Relaxed structures from a DFT study of a Si dangling bond (backed by three Si) near the interface of Al2O3 on Si(001)

They can include metastable forms and reference structures, such as a clean host or a free molecule. Learned potentials proposed many of the starting structures, and made any amorphous part.

A periodic cell (Al108H7O186Si208, charge -1), relaxed in HSE06:
509
Lattice="10.8885 10.8885 0 -10.8885 10.8885 0 0.0498 0.3116 31.9149" pbc="T T T"
O 1.421 4.229 0.089
O -6.865 7.098 0.128
O 4.022 7.096 0.129
O 1.423 15.119 0.09
Si 0.218 5.291 0.543
Si -5.79 5.928 0.537
Si 5.096 5.924 0.536
Si -4.885 10.428 0.508
Si 6.003 10.426 0.51
Si 0.218 16.18 0.547
Si -2.516 2.588 0.552
Si -2.52 13.475 0.553
Si -0.192 0.466 0.68
Si 2.543 3.184 0.723
Si -7.863 8.253 0.726
Si 3.024 8.25 0.73
Si -3.154 8.774 0.669
Si 7.734 8.773 0.667
Si -0.194 11.352 0.686
Si 2.543 14.073 0.724
Si 1.371 6.958 1.82
Si 6.793 6.98 1.849
Si -4.014 12.229 1.846
Si 6.875 12.229 1.842
Si 1.372 17.85 1.817
Si -1.338 4.173 1.894
Si -4.095 6.982 1.851
Si -1.393 9.717 1.898
Si 9.497 9.718 1.891
Si -1.338 15.059 1.896
Si 1.419 1.554 1.989
Si 4.101 4.343 1.986
Si -6.586 9.675 2.005
Si 4.303 9.674 2.006
Si 1.42 12.442 1.99
Si 4.103 15.233 1.984
Si -2.693 5.603 3.18
Si 0.035 8.326 3.187
Si -8.045 11.047 3.249
Si 2.844 11.046 3.25
Si -5.369 13.733 3.159
Si 5.521 13.734 3.156
Si -2.693 16.491 3.179
Si 0.035 19.216 3.183
Si -0.001 2.867 3.342
Si 2.707 5.663 3.321
Si -0.001 13.755 3.344
Si 2.708 16.554 3.318
Si -5.351 8.275 3.385
Si 5.538 8.273 3.384
Si -2.679 11.039 3.364
Si 8.21 11.038 3.359
Si -4.032 4.222 4.554
Si -1.33 6.968 4.571
Si -9.466 9.679 4.563
Si 1.424 9.679 4.565
Si -6.729 12.434 4.606
Si 4.162 12.435 4.604
Si -4.033 15.112 4.556
Si -1.33 17.859 4.568
Si -1.323 1.51 4.7
Si 1.383 4.255 4.655
Si -6.783 6.964 4.684
Si 4.106 6.964 4.685
Si -4.006 9.65 4.713
Si 6.885 9.65 4.71
Si -1.322 12.399 4.705
Si 1.385 15.146 4.652
Si 0.08 0.135 5.975
Si -2.693 2.903 5.995
Si 2.776 2.883 5.976
Si -5.391 5.568 5.96
Si 0.025 5.625 5.983
Si 5.498 5.569 5.962
Si -8.135 8.347 5.995
Si -2.637 8.294 6.023
Si 2.755 8.345 5.997
Si 0.083 11.022 5.98
Si -5.394 11.058 5.998
Si 5.498 11.059 5.996
Si -2.693 13.794 5.997
Si 2.78 13.775 5.972
Si 0.027 16.518 5.98
Si -2.635 19.185 6.021
Si 1.423 1.507 7.34
Si 4.141 4.234 7.333
Si -4.032 6.929 7.342
Si 6.859 6.933 7.341
Si -1.27 9.674 7.349
Si 4.126 9.696 7.35
Si 9.618 9.677 7.349
Si 1.43 12.4 7.339
Si -1.319 15.149 7.348
Si 4.142 15.123 7.333
Si -1.32 4.255 7.35
Si 1.405 6.973 7.35
Si -6.767 9.696 7.352
Si -4.034 12.418 7.363
Si 6.858 12.417 7.363
Si 1.405 17.866 7.35
Si 0.047 2.872 8.696
Si -2.668 5.6 8.725
Si 2.789 5.6 8.691
Si -5.392 8.317 8.692
Si 0.067 8.332 8.724
Si 5.502 8.321 8.693
Si -8.122 11.041 8.722
Si -2.639 11.045 8.693
Si 2.777 11.045 8.72
Si 8.253 11.047 8.699
Si -5.403 13.781 8.71
Si 0.052 13.767 8.691
Si 5.49 13.782 8.708
Si -2.664 16.495 8.724
Si 2.791 16.494 8.688
Si 0.07 19.228 8.725
Si 1.421 4.234 10.039
Si -4.003 9.675 10.038
Si 6.891 9.677 10.046
Si -6.756 12.409 10.05
Si 1.422 15.134 10.036
Si -1.298 1.514 10.098
Si -4.025 4.234 10.075
Si -6.739 6.954 10.072
Si -1.305 6.982 10.063
Si 4.153 6.952 10.065
Si -9.478 9.689 10.107
Si 1.413 9.691 10.09
Si -1.299 12.408 10.082
Si 4.149 12.406 10.054
Si -4.025 15.129 10.066
Si -1.304 17.885 10.063
Si 2.754 2.852 11.406
Si -5.337 5.621 11.444
Si 0.061 5.609 11.381
Si -8.104 8.31 11.432
Si -2.66 8.328 11.442
Si 2.783 8.313 11.414
Si -5.348 11.071 11.365
Si 5.564 11.08 11.387
Si 2.767 13.749 11.391
Si -2.691 13.76 11.435
Si -5.336 16.511 11.44
Si 0.071 16.521 11.38
Si 0.053 0.156 11.494
Si -2.69 2.869 11.45
Si 8.238 8.339 11.455
Si 0.047 11.041 11.471
Si -1.318 4.276 12.727
Si -6.687 9.706 12.683
Si 4.211 9.696 12.67
Si -6.708 15.08 12.691
Si 4.185 15.073 12.699
Si -1.328 15.193 12.7
Si 1.421 1.527 12.846
Si 1.402 6.953 12.765
Si -1.349 9.697 12.843
Si -4.04 12.388 12.824
Si 1.423 12.42 12.806
Si 1.404 17.843 12.799
Si -3.967 6.969 12.855
Si 9.548 9.699 12.872
Si 6.883 12.381 12.87
Si -3.965 17.862 12.851
Si 2.84 5.546 13.991
Si 2.846 16.415 14.012
Si -0.036 2.922 14.112
Si -5.348 8.424 14.1
Si 5.553 8.433 14.104
Si -8.01 11.003 14.088
Si 2.884 11.007 14.05
Si -0.032 13.84 14.052
Si -2.587 5.574 14.22
Si 0.007 8.288 14.152
Si -5.417 13.763 14.161
Si 5.483 13.769 14.177
Si -2.586 16.472 14.224
Si 0.028 19.2 14.192
Si -2.726 11.046 14.264
Si 8.225 11.064 14.334
Si 1.467 4.22 15.334
Si -6.71 6.965 15.268
Si 4.176 6.978 15.254
Si 1.467 9.68 15.34
Si -9.433 9.722 15.407
Si 1.458 15.083 15.357
Si -4.004 4.194 15.54
Si -1.378 12.55 15.507
Si -4.028 15.092 15.517
Si -6.777 12.405 15.557
Si 4.122 12.376 15.551
Si -1.256 1.596 15.655
Si -1.273 6.956 15.667
Si -4.11 9.697 15.701
Si 6.798 9.695 15.71
Si -1.267 17.844 15.679
Si 0.481 11.494 16.38
Si 2.162 2.335 16.553
Si -5.157 5.901 16.644
Si 5.714 5.902 16.634
Si 2.701 8.152 16.603
Si 2.169 13.175 16.554
Si 2.682 19.025 16.601
Si 0.545 5.828 16.734
Si -10.304 11.457 16.677
Si 0.532 16.693 16.759
Si -2.899 8.118 17.009
Si -2.916 13.621 17.035
Si -2.902 18.992 17.024
O 1.586 7.05 17.122
Si -5.279 11.348 17.064
Si 5.613 11.323 17.085
Si 8.007 13.593 17.051
O 1.589 17.895 17.143
O -4.02 6.93 17.283
O -4.026 17.804 17.274
O -3.904 12.283 17.495
O 6.98 12.268 17.508
H 4.94 5.339 17.757
O -7.289 8.688 17.797
O 3.601 8.728 17.799
H 0.167 11.195 17.807
H 4.96 16.229 17.77
O 2.209 2.56 18.192
O 0.447 5.09 18.188
O 2.178 13.24 18.217
O 0.442 15.927 18.208
O 8.518 8.743 18.4
O -2.353 8.772 18.372
O -2.604 3.33 18.49
O -2.583 14.242 18.463
O -5.676 11.273 18.701
O 5.202 11.269 18.717
Al -9.376 11.679 19.078
Al 1.067 3.642 19.212
Al 1.062 14.501 19.242
O -9.388 9.957 19.328
O 1.481 10.035 19.282
Al 1.612 11.74 19.275
Al -3.875 11.771 19.399
Al 7.033 11.779 19.399
Al -7.211 8.272 19.461
Al 3.719 8.268 19.455
O 0.346 2.061 19.648
O 5.417 7.601 19.627
O -2.114 11.495 19.6
O 8.786 11.487 19.603
O 2.495 15.533 19.614
O 2.459 4.724 19.664
O -5.502 7.594 19.657
O 0.342 12.928 19.679
Al 1.134 6.056 19.754
O -5.511 15.589 19.831
O 5.407 15.581 19.839
Al 1.15 16.91 19.764
O -2.98 5.597 19.869
Al -2.243 9.622 19.923
Al 8.644 9.635 19.927
O -2.99 16.489 19.862
O 2.229 7.491 19.998
O 2.233 18.322 20.032
Al -3.256 3.764 20.149
Al -4.637 6.147 20.07
O -0.21 7.22 20.103
Al -3.245 14.653 20.131
Al -4.651 17.027 20.059
O -0.215 18.062 20.108
O -3.973 10.156 20.297
O 6.906 10.166 20.309
Al -6.513 11.131 20.35
O -4.312 13.194 20.29
O 6.576 13.172 20.32
Al 0.847 8.784 20.352
Al 4.45 11.104 20.399
O -8.061 11.957 20.38
Al 0.835 19.632 20.376
O 0.203 4.688 20.533
O 2.9 11.94 20.493
Al -1.039 1.603 20.6
Al 3.877 4.427 20.589
Al -1.06 12.476 20.622
Al 3.901 15.302 20.59
O 0.274 15.534 20.579
Al -1.764 6.601 20.704
O -6.631 9.436 20.66
O 4.285 9.412 20.683
Al -1.792 17.512 20.702
O -0.727 9.633 20.809
O -0.741 20.483 20.825
Al -4.912 8.76 20.936
Al 6.021 8.723 20.959
O -2.806 8.086 21.068
O -2.832 18.984 21.085
O -1.824 3.111 21.17
O -1.826 14.008 21.156
O -6.802 13.894 21.609
O 4.133 13.906 21.641
O -4.76 6.557 21.82
O 6.113 6.586 21.807
O -5.669 11.613 21.855
O 5.223 11.611 21.923
Al -8.173 12.781 21.946
O -0.295 0.918 22.032
O 3.42 5.482 22.04
O -0.279 11.812 22.042
Al -5.064 13.377 22.032
O 3.411 16.36 22.028
Al -0.446 4.403 22.127
O 1.368 9.201 22.115
Al 2.817 12.769 22.059
Al 5.852 13.375 22.067
O -3.971 14.93 22.052
O 6.93 14.92 22.063
Al -0.468 15.315 22.141
O 1.354 20.06 22.133
O -1.805 5.673 22.243
O -1.815 16.568 22.228
O 1.479 3.135 22.343
O 1.536 13.977 22.404
Al -0.251 10.028 22.515
Al -0.253 20.914 22.514
O -4.702 9.128 22.703
O 6.207 9.127 22.732
Al 4.66 6.461 22.767
Al 4.666 17.33 22.764
Al -2.688 8.425 22.86
Al 8.197 8.43 22.885
Al -4.243 10.92 22.865
Al 6.658 10.919 22.908
O -3.543 12.544 22.883
O 7.353 12.545 22.926
Al -2.566 3.104 22.968
Al 2.167 4.631 22.974
O 0.717 5.594 23.038
Al -2.58 13.992 22.956
Al 2.169 15.514 22.987
Al -3.661 5.56 23.094
Al -3.673 16.449 23.095
O 0.713 16.475 23.054
O -0.901 8.297 23.179
O -2.567 10.196 23.243
O -0.907 19.178 23.197
O -6.909 7.939 23.255
O 3.98 7.961 23.257
O 8.334 10.2 23.26
O 2.171 11.746 23.325
O -8.749 11.793 23.28
O -0.828 3.153 23.45
Al 2.418 8.752 23.405
O -0.83 14.044 23.432
Al 2.421 19.618 23.405
Al 0.405 1.791 23.497
Al 0.425 12.689 23.499
Al 0.007 6.975 23.927
O -5.602 13.619 23.95
Al 0.011 17.864 23.944
O -3.239 7.146 23.95
O 5.28 13.61 23.978
O 5.486 16.448 24.015
O -5.405 16.454 24.007
O -3.239 18.024 23.959
Al -5.916 9.171 24.25
O -0.161 10.812 24.24
O -0.15 21.7 24.239
O -2.935 4.339 24.31
Al 4.974 9.164 24.275
O -2.934 15.226 24.303
O 2.97 4.129 24.443
O -5.173 10.821 24.458
O 5.714 10.812 24.494
O 2.979 15.03 24.46
O 1.46 7.818 24.564
O 1.468 18.698 24.582
O 3.183 9.723 24.74
O -7.698 9.756 24.676
Al -6.147 15.081 24.696
Al 4.749 15.082 24.716
Al -1.776 10.464 24.822
Al 9.127 10.461 24.834
Al -8.753 11.314 25.036
Al 2.136 11.314 25.079
Al -5.816 12.304 25.058
Al 5.074 12.299 25.09
O 1.037 2.033 25.282
O -0.619 6.138 25.349
O 1.044 12.931 25.286
O -0.622 17.022 25.359
Al -2.013 5.059 25.582
Al -3.498 7.677 25.63
Al 7.398 7.67 25.644
O -5.185 8.3 25.637
O 5.71 8.284 25.646
O -7.449 12.436 25.645
Al -2.016 15.942 25.584
O -2.338 9.032 25.699
O 8.558 9.027 25.703
O 3.442 12.437 25.68
Al 2.331 3.11 25.833
Al 2.334 14.01 25.85
Al 2.007 8.437 26.177
O -2.359 11.47 26.18
O 8.538 11.464 26.191
Al 1.991 19.311 26.2
O -3.154 6.104 26.435
O -9.443 10.207 26.425
O 1.432 10.217 26.439
O -3.153 16.984 26.445
O -6.378 15.222 26.475
O 4.509 15.22 26.493
O 1.855 4.864 26.627
O -5.026 12.88 26.552
O 5.869 12.879 26.574
O 1.856 15.758 26.637
O -1.02 4.221 26.808
O 3.473 7.425 26.75
O -1.022 15.103 26.811
O 3.467 18.319 26.756
Al 0.278 5.746 26.913
Al 0.274 16.625 26.923
Al 3.421 5.693 27.054
Al 3.424 16.586 27.068
O 0.803 7.518 27.171
Al -3.546 12.244 27.176
Al 7.352 12.242 27.188
O 0.792 18.398 27.188
Al -2.664 9.751 27.35
Al -5.691 8.114 27.415
Al 5.195 8.108 27.419
Al 8.23 9.749 27.355
O -3.649 8.287 27.672
O 7.248 8.284 27.674
Al -10.468 10.859 27.731
Al 0.411 10.858 27.747
O -8.111 13.74 27.694
Al -6.146 13.747 27.677
O 2.773 13.748 27.714
Al 4.742 13.746 27.693
O -0.955 9.725 27.944
O -0.945 20.614 27.944
Al -1.218 2.977 27.988
Al -1.225 13.863 27.994
O -5.235 6.533 28.249
Al -3.267 6.59 28.158
O -3.835 10.88 28.224
O 7.059 10.877 28.232
O -2.933 13.526 28.168
O 7.963 13.528 28.173
Al -3.269 17.475 28.167
O -0.265 1.522 28.32
O 5.66 6.535 28.259
O -0.273 12.409 28.33
O -6.194 9.416 28.393
O 4.696 9.417 28.389
O -1.455 6.9 28.537
Al -0.244 8.137 28.467
Al -0.25 19.025 28.484
O -1.461 17.788 28.554
Al 1.906 4.2 28.747
O 0.503 5.24 28.679
O 0.497 16.122 28.688
O 3.334 5.261 28.825
O -6.443 12.237 28.791
O 4.443 12.237 28.802
Al 1.905 15.091 28.767
O 3.332 16.155 28.84
O -9.085 10.95 28.929
O 1.8 10.953 28.939
Al -8.171 12.433 28.94
Al 2.713 12.436 28.955
O -5.273 14.66 28.956
O 5.618 14.662 28.966
Al -5.427 10.743 29.134
Al 5.462 10.742 29.137
O -2.921 5.226 29.281
O -2.925 16.108 29.287
Al 5.008 5.392 29.414
Al 5.012 16.285 29.417
Al -3.59 14.519 29.532
Al 7.304 14.525 29.532
Al -1.071 5.416 29.617
Al -1.078 16.3 29.627
O -0.988 3.512 29.673
O -0.998 14.397 29.679
O 1.654 2.725 29.832
O 1.646 13.613 29.848
O 0.559 8.612 29.864
O 0.558 19.5 29.878
Al -0.013 2.093 30.159
Al -0.021 12.979 30.167
Al -9.484 9.959 30.377
Al 1.4 9.956 30.38
O -5.173 10.904 30.853
O 5.712 10.899 30.855
O 0.409 11.347 31.041
O -10.472 11.353 31.035
O -5.379 16.456 31.035
O 5.519 16.466 31.035
O -0.601 6.001 31.176
H -2.677 8.708 31.205
H 8.207 8.708 31.201
O -3.35 14.058 31.161
O 7.544 14.064 31.16
O -0.605 16.888 31.183
O -8.285 9.614 31.516
O 2.597 9.61 31.521
H -7.513 13.745 31.546
H 3.378 13.746 31.548
O -1.094 2.007 31.888
O -1.096 12.893 31.893
